Relaxed surfaces of Al2SiBeN4 (I-4)

Miller indices refer to the conventional cell with roughly a = 4.2 Å, c = 8.4 Å. A slab's termination, or an adsorbate's site, needn't be the most stable one. Unless it was free, the lattice is the bulk crystal's, which may come from another functional.

A (102) slab (14 Al, 7 Be, 28 N and 7 Si atoms), relaxed in r2SCAN+rVV10 with the first 24 atoms held:
56
Lattice="4.2204 0 0 0 11.8919 0 0 0 22.9665" pbc="T T F"
N 3.146 10.439 9.933
N 3.256 1.487 10
Si 0 2.95 10.006
Al 0 5.923 10.006
N 3.075 7.404 10.028
Al 0 8.896 10.006
Be 0 11.869 10.006
N 3.185 4.364 10.061
N 1.035 2.995 11.419
Al 2.11 1.453 11.492
Be 2.11 4.426 11.492
N 1.146 5.935 11.487
Si 2.11 7.399 11.492
N 1.075 8.812 11.547
Al 2.11 10.372 11.492
N 0.964 11.853 11.515
N 3.146 7.443 12.906
N 3.185 1.368 13.034
Al 0 2.928 12.978
N 3.075 4.409 13.001
Al 0 5.901 12.978
Be 0 8.874 12.978
N 3.256 10.383 12.973
Si 0 11.847 12.978
N 3.244 1.609 7.001
N 3.2 7.346 7.033
N 3.313 4.46 7.05
N 3.134 10.402 7.064
Al 4.062 0.072 7.182
Al 4.07 8.878 7.173
Be 4.023 2.981 7.263
Si 4.014 5.926 7.269
Al 2.128 1.505 8.437
N 1.067 6.013 8.429
Al 2.105 4.429 8.461
Be 2.093 7.427 8.471
N 1.162 8.926 8.476
Si 2.127 10.403 8.483
N 1.111 11.807 8.531
N 0.972 2.971 8.551
N 1.048 11.891 14.416
N 1.145 2.94 14.503
Si 2.115 4.405 14.518
N 1.067 5.817 14.518
Al 2.115 7.329 14.523
N 1.041 8.86 14.497
Al 2.117 10.379 14.487
Be 2.118 1.46 14.552
Be 4.039 5.868 15.691
Si 4.042 8.811 15.684
Al 4.065 0.003 15.833
Al 4.023 2.937 15.82
N 3.173 4.511 15.849
N 3.339 7.351 15.917
N 3.085 1.44 16.013
N 3.28 10.261 15.984

A (100) slab (10 Al, 5 Be, 20 N and 5 Si atoms), relaxed in r2SCAN+rVV10:
40
Lattice="4.2204 0 0 0 8.3768 0 0 0 24.6524" pbc="T T F"
N 2.544 0.498 7.192
N 1.575 7.792 7.276
Al 4.163 8.349 8.036
Al 2.02 2.033 8.099
Si 0.296 3.94 8.104
Be 1.988 6.583 8.286
N 3.252 3.155 9.04
N 1.063 5.282 8.989
N 0.98 1.061 9.322
N 3.12 7.317 9.268
Si 2.095 0.023 10.224
Be 0 2.066 10.247
Al 2.142 4.198 10.166
Al 0.024 6.272 10.239
N 3.129 1.062 11.198
N 0.965 3.186 11.266
N 1.155 7.338 11.271
N 3.191 5.206 11.35
Al 0 0.01 12.326
Al 2.11 2.131 12.326
Si 0 4.191 12.326
Be 2.11 6.29 12.326
N 1.03 5.206 13.302
N 3.255 3.186 13.386
N 3.066 7.338 13.381
N 1.091 1.062 13.454
Si 2.125 0.023 14.428
Be 0 2.066 14.405
Al 4.196 6.272 14.413
Al 2.079 4.198 14.486
N 3.24 1.061 15.33
N 1.1 7.317 15.385
N 0.968 3.155 15.613
N 3.157 5.282 15.663
Be 2.233 6.583 16.366
Si 3.925 3.94 16.549
Al 2.2 2.033 16.553
Al 0.058 8.349 16.616
N 2.646 7.792 17.376
N 1.676 0.498 17.46

A (110) slab (8 Al, 4 Be, 16 N and 4 Si atoms), relaxed in r2SCAN+rVV10 with the first 16 atoms held:
32
Lattice="5.1428 0 0 -1.6794 4.8609 0 0 0 24.4932" pbc="T T F"
N 0.068 1.879 9.944
Al 0 0 9.994
Si 1.732 2.43 9.994
N 1.709 4.183 10.045
N 2.545 1.789 11.408
Be 2.571 0 11.487
Al -0.84 2.43 11.487
N -0.808 4.301 11.565
N 1.8 4.31 12.929
Si 0 0 12.979
N -0.022 1.752 13.029
Al 1.732 2.43 12.979
N -0.866 4.22 14.393
Al 2.571 0 14.471
N 2.604 1.871 14.549
Be -0.84 2.43 14.471
N 1.812 4.282 6.949
N 0 1.752 6.981
Al 1.604 2.511 7.147
Si 4.993 0.117 7.183
N -0.854 4.203 8.377
Al 2.565 0.006 8.501
N 2.618 1.866 8.549
Be 4.293 2.433 8.487
N 0.085 1.862 15.907
Al 0.003 0.001 16.046
Si 1.741 2.422 16.028
N 1.727 4.175 16.006
Be 2.397 0.105 17.211
N 2.588 1.728 17.331
Al 4.192 2.521 17.311
N -0.696 4.262 17.457

A (112) slab (10 Al, 5 Be, 20 N and 5 Si atoms), relaxed in r2SCAN+rVV10 with the first 16 atoms held:
40
Lattice="5.1428 0 0 0 5.9685 0 0 0 26.0351" pbc="T T F"
N 1.702 2.934 11.784
N 4.277 4.555 11.821
N 1.611 0.05 11.911
N 4.219 1.414 11.903
Si 5.091 0 12.462
Be 2.519 1.492 12.462
Al 5.091 2.984 12.462
Al 2.519 4.476 12.462
N 5.113 5.918 14.214
N 2.545 1.57 14.251
N 5.022 3.034 14.342
N 2.487 4.398 14.333
Al 3.359 0 14.893
Al 0.787 1.492 14.893
Si 3.359 2.984 14.893
Be 0.787 4.476 14.893
N 2.717 4.521 6.991
N 5.112 0.166 7.109
N 2.522 1.357 7.123
Al 1.026 4.795 7.545
Si 3.485 0.017 7.551
Be 1.022 1.225 7.715
Al 3.108 2.926 7.651
N 0.862 1.581 9.404
N 0.808 4.379 9.395
N 3.445 5.893 9.379
N 3.35 3.024 9.498
Al 4.24 1.466 10.026
Si 1.679 2.988 10.036
Be 4.239 4.486 10.001
Al 1.706 5.96 10.039
N 3.416 2.895 16.618
N 3.329 0.165 16.694
N 0.645 4.556 16.652
N 0.809 1.411 17.046
Be 4.247 1.492 17.006
Al 1.698 3.147 17.431
Al 4.01 4.529 17.377
Si 1.722 5.772 17.386
N 2.437 4.572 18.476
